Relaxed structures from a DFT study of SiI2CH3 adsorbed on Si-terminated tetragonal WSi2(112)

They can include metastable forms and reference structures, such as a clean host or a free molecule. Learned potentials proposed many of the starting structures, and made any amorphous part.

A slab (CH3I2Si61W24), relaxed in rev-vdW-DF2 with the first 48 atoms held:
91
Lattice="12.8777 0 0 -3.2607 9.6582 0 0 0 25" pbc="T T F"
Si 3.079 3.092 6
Si 9.518 3.092 6
Si -0.154 6.311 6
Si 6.285 6.311 6
Si 3.051 9.531 6
Si 9.49 9.531 6
Si 5.51 2.3 6.67
Si 11.949 2.3 6.67
Si 2.276 5.519 6.67
Si 8.715 5.519 6.67
Si -0.957 8.739 6.67
Si 5.482 8.739 6.67
W 1.479 1.485 7.322
W 7.918 1.485 7.322
W 4.685 4.705 7.322
W 11.124 4.705 7.322
W 1.451 7.924 7.322
W 7.89 7.924 7.322
Si 3.887 0.671 7.973
Si 10.326 0.671 7.973
Si 0.654 3.89 7.973
Si 7.093 3.89 7.973
Si 3.86 7.109 7.973
Si 10.299 7.109 7.973
Si 3.085 3.098 8.643
Si 9.524 3.098 8.643
Si -0.148 6.317 8.643
Si 6.29 6.317 8.643
Si 3.057 9.537 8.643
Si 9.496 9.537 8.643
W 5.493 2.283 9.294
W 11.932 2.283 9.294
W 2.26 5.503 9.294
W 8.699 5.503 9.294
W -0.973 8.722 9.294
W 5.465 8.722 9.294
Si 1.462 1.468 9.946
Si 7.901 1.468 9.946
Si 4.668 4.688 9.946
Si 11.107 4.688 9.946
Si 1.435 7.907 9.946
Si 7.874 7.907 9.946
Si 3.893 0.676 10.616
Si 10.332 0.676 10.616
Si 0.66 3.896 10.616
Si 7.099 3.896 10.616
Si 3.866 7.115 10.616
Si 10.304 7.115 10.616
W 3.086 3.086 11.264
W 9.516 3.089 11.274
W -0.16 6.315 11.269
W 6.284 6.309 11.271
W 3.048 9.528 11.271
W 9.49 9.53 11.276
Si 5.501 2.3 11.88
Si 11.945 2.299 11.87
Si 2.279 5.519 11.874
Si 8.71 5.518 11.876
Si -0.964 8.738 11.877
Si 5.472 8.737 11.878
Si 1.463 1.467 12.776
Si 7.9 1.454 12.765
Si 4.668 4.672 12.766
Si 11.116 4.671 12.771
Si 1.434 7.89 12.756
Si 7.876 7.892 12.759
W 0.685 3.918 13.149
W 3.912 0.699 13.177
W 10.348 0.698 13.172
W 7.125 3.921 13.182
W 3.887 7.139 13.185
W 10.329 7.144 13.185
Si 3.073 3.048 13.893
Si 9.537 3.037 13.889
Si -0.151 6.251 13.896
Si 6.289 6.266 13.887
Si 3.055 9.488 13.887
Si 9.479 9.503 13.886
Si 5.694 2.218 14.384
Si 8.928 5.423 14.373
Si 2.413 5.45 14.365
Si 5.696 8.649 14.373
Si -0.767 8.652 14.376
Si -0.73 2.219 14.45
Si -0.75 2.282 16.792
H 11.409 0.005 17.415
H 10.028 1.143 17.409
I -1.518 4.567 17.432
I 1.628 1.985 17.472
C 11.082 1.018 17.697
H 11.177 1.137 18.785

A slab (CH3I2Si61W24), relaxed in rev-vdW-DF2 with the first 48 atoms held:
91
Lattice="12.8777 0 0 -3.2607 9.6582 0 0 0 25" pbc="T T F"
Si 3.079 3.092 6
Si 9.518 3.092 6
Si -0.154 6.311 6
Si 6.285 6.311 6
Si 3.051 9.531 6
Si 9.49 9.531 6
Si 5.51 2.3 6.67
Si 11.949 2.3 6.67
Si 2.276 5.519 6.67
Si 8.715 5.519 6.67
Si -0.957 8.739 6.67
Si 5.482 8.739 6.67
W 1.479 1.485 7.322
W 7.918 1.485 7.322
W 4.685 4.705 7.322
W 11.124 4.705 7.322
W 1.451 7.924 7.322
W 7.89 7.924 7.322
Si 3.887 0.671 7.973
Si 10.326 0.671 7.973
Si 0.654 3.89 7.973
Si 7.093 3.89 7.973
Si 3.86 7.109 7.973
Si 10.299 7.109 7.973
Si 3.085 3.098 8.643
Si 9.524 3.098 8.643
Si -0.148 6.317 8.643
Si 6.29 6.317 8.643
Si 3.057 9.537 8.643
Si 9.496 9.537 8.643
W 5.493 2.283 9.294
W 11.932 2.283 9.294
W 2.26 5.503 9.294
W 8.699 5.503 9.294
W -0.973 8.722 9.294
W 5.465 8.722 9.294
Si 1.462 1.468 9.946
Si 7.901 1.468 9.946
Si 4.668 4.688 9.946
Si 11.107 4.688 9.946
Si 1.435 7.907 9.946
Si 7.874 7.907 9.946
Si 3.893 0.676 10.616
Si 10.332 0.676 10.616
Si 0.66 3.896 10.616
Si 7.099 3.896 10.616
Si 3.866 7.115 10.616
Si 10.304 7.115 10.616
W 3.079 3.091 11.275
W 9.514 3.09 11.271
W -0.156 6.309 11.274
W 6.292 6.306 11.264
W 3.046 9.534 11.269
W 9.49 9.529 11.271
Si 5.503 2.299 11.877
Si 11.939 2.298 11.878
Si 2.273 5.518 11.87
Si 8.707 5.519 11.881
Si -0.962 8.737 11.876
Si 5.485 8.738 11.874
Si 1.465 1.453 12.76
Si 7.9 1.451 12.757
Si 4.669 4.686 12.775
Si 11.106 4.673 12.765
Si 1.443 7.891 12.772
Si 7.874 7.891 12.766
W 3.891 7.137 13.149
W 3.917 0.705 13.185
W 10.353 0.701 13.185
W 0.676 3.917 13.172
W 7.117 3.918 13.177
W 10.33 7.14 13.181
Si 9.522 3.05 13.887
Si 3.068 3.064 13.886
Si -0.135 6.256 13.89
Si 6.279 6.267 13.893
Si 3.054 9.47 13.896
Si 9.495 9.485 13.887
Si -0.716 2.21 14.373
Si 5.701 2.213 14.377
Si 8.9 5.438 14.384
Si -0.743 8.641 14.373
Si 5.619 8.669 14.365
Si 2.477 5.436 14.451
Si 2.458 5.497 16.793
H 1.756 3.216 17.419
H 0.366 4.343 17.406
I 1.679 7.779 17.432
I 4.838 5.214 17.473
C 1.421 4.227 17.698
H 1.512 4.349 18.786

A slab (CH3I2Si61W24), relaxed in rev-vdW-DF2 with the first 48 atoms held:
91
Lattice="12.8777 0 0 -3.2607 9.6582 0 0 0 25" pbc="T T F"
Si 3.079 3.092 6
Si 9.518 3.092 6
Si -0.154 6.311 6
Si 6.285 6.311 6
Si 3.051 9.531 6
Si 9.49 9.531 6
Si 5.51 2.3 6.67
Si 11.949 2.3 6.67
Si 2.276 5.519 6.67
Si 8.715 5.519 6.67
Si -0.957 8.739 6.67
Si 5.482 8.739 6.67
W 1.479 1.485 7.322
W 7.918 1.485 7.322
W 4.685 4.705 7.322
W 11.124 4.705 7.322
W 1.451 7.924 7.322
W 7.89 7.924 7.322
Si 3.887 0.671 7.973
Si 10.326 0.671 7.973
Si 0.654 3.89 7.973
Si 7.093 3.89 7.973
Si 3.86 7.109 7.973
Si 10.299 7.109 7.973
Si 3.085 3.098 8.643
Si 9.524 3.098 8.643
Si -0.148 6.317 8.643
Si 6.29 6.317 8.643
Si 3.057 9.537 8.643
Si 9.496 9.537 8.643
W 5.493 2.283 9.294
W 11.932 2.283 9.294
W 2.26 5.503 9.294
W 8.699 5.503 9.294
W -0.973 8.722 9.294
W 5.465 8.722 9.294
Si 1.462 1.468 9.946
Si 7.901 1.468 9.946
Si 4.668 4.688 9.946
Si 11.107 4.688 9.946
Si 1.435 7.907 9.946
Si 7.874 7.907 9.946
Si 3.893 0.676 10.616
Si 10.332 0.676 10.616
Si 0.66 3.896 10.616
Si 7.099 3.896 10.616
Si 3.866 7.115 10.616
Si 10.304 7.115 10.616
W 3.085 3.086 11.264
W 9.516 3.092 11.276
W -0.16 6.314 11.268
W 6.284 6.309 11.273
W 3.047 9.529 11.272
W 9.491 9.528 11.273
Si 5.501 2.298 11.881
Si 11.945 2.299 11.875
Si 2.277 5.52 11.874
Si 8.712 5.516 11.88
Si -0.963 8.736 11.878
Si 5.471 8.739 11.875
Si 1.461 1.465 12.766
Si 7.901 1.455 12.768
Si 4.669 4.671 12.76
Si 11.116 4.671 12.768
Si 1.435 7.891 12.762
Si 7.879 7.892 12.754
W 3.91 0.7 13.177
W 10.352 0.7 13.167
W 0.683 3.916 13.153
W 7.122 3.921 13.181
W 3.889 7.14 13.185
W 10.33 7.142 13.185
Si 3.07 3.042 13.896
Si 9.536 3.034 13.896
Si -0.147 6.254 13.887
Si 6.291 6.262 13.89
Si 3.056 9.49 13.889
Si 9.473 9.485 13.89
Si 5.689 2.222 14.383
Si 2.441 5.431 14.36
Si 8.921 5.425 14.381
Si 5.714 8.643 14.363
Si -0.77 8.656 14.379
Si -0.689 2.172 14.461
Si -0.604 2.067 16.812
I 1.789 2.429 17.427
H -1.386 4.335 17.376
H 10.163 3.14 17.506
I 8.394 9.429 17.557
C 11.227 3.325 17.724
H 11.386 3.266 18.81

A slab (CH3I2Si61W24), relaxed in rev-vdW-DF2 with the first 48 atoms held:
91
Lattice="12.8777 0 0 -3.2607 9.6582 0 0 0 25" pbc="T T F"
Si 3.079 3.092 6
Si 9.518 3.092 6
Si -0.154 6.311 6
Si 6.285 6.311 6
Si 3.051 9.531 6
Si 9.49 9.531 6
Si 5.51 2.3 6.67
Si 11.949 2.3 6.67
Si 2.276 5.519 6.67
Si 8.715 5.519 6.67
Si -0.957 8.739 6.67
Si 5.482 8.739 6.67
W 1.479 1.485 7.322
W 7.918 1.485 7.322
W 4.685 4.705 7.322
W 11.124 4.705 7.322
W 1.451 7.924 7.322
W 7.89 7.924 7.322
Si 3.887 0.671 7.973
Si 10.326 0.671 7.973
Si 0.654 3.89 7.973
Si 7.093 3.89 7.973
Si 3.86 7.109 7.973
Si 10.299 7.109 7.973
Si 3.085 3.098 8.643
Si 9.524 3.098 8.643
Si -0.148 6.317 8.643
Si 6.29 6.317 8.643
Si 3.057 9.537 8.643
Si 9.496 9.537 8.643
W 5.493 2.283 9.294
W 11.932 2.283 9.294
W 2.26 5.503 9.294
W 8.699 5.503 9.294
W -0.973 8.722 9.294
W 5.465 8.722 9.294
Si 1.462 1.468 9.946
Si 7.901 1.468 9.946
Si 4.668 4.688 9.946
Si 11.107 4.688 9.946
Si 1.435 7.907 9.946
Si 7.874 7.907 9.946
Si 3.893 0.676 10.616
Si 10.332 0.676 10.616
Si 0.66 3.896 10.616
Si 7.099 3.896 10.616
Si 3.866 7.115 10.616
Si 10.304 7.115 10.616
W 3.074 3.094 11.269
W 9.518 3.089 11.273
W -0.154 6.31 11.272
W 6.28 6.309 11.272
W 3.057 9.525 11.264
W 9.488 9.528 11.269
Si 5.511 2.299 11.876
Si 11.944 2.297 11.876
Si 2.269 5.517 11.878
Si 8.705 5.518 11.876
Si -0.959 8.738 11.873
Si 5.472 8.74 11.88
Si 1.47 1.447 12.772
Si 7.903 1.453 12.768
Si 4.667 4.671 12.76
Si 11.114 4.672 12.754
Si 1.432 7.903 12.768
Si 7.876 7.893 12.758
W 3.916 0.696 13.162
W 10.36 0.703 13.181
W 0.686 3.923 13.183
W 7.122 3.922 13.184
W 3.882 7.139 13.181
W 10.324 7.14 13.167
Si 3.084 3.036 13.889
Si 9.526 3.042 13.892
Si -0.172 6.267 13.893
Si 6.289 6.262 13.889
Si 3.053 9.488 13.882
Si 9.508 9.468 13.894
Si -0.697 2.187 14.37
Si 5.659 2.228 14.367
Si 2.457 5.438 14.379
Si 8.958 5.418 14.366
Si 5.701 8.636 14.38
Si -0.748 8.621 14.454
Si -0.748 8.528 16.805
H 1.677 8.629 17.235
H 4.197 0.599 17.323
I -0.993 6.148 17.511
I 0.569 0.208 17.622
C 0.81 9.2 17.602
H 0.763 9.118 18.696
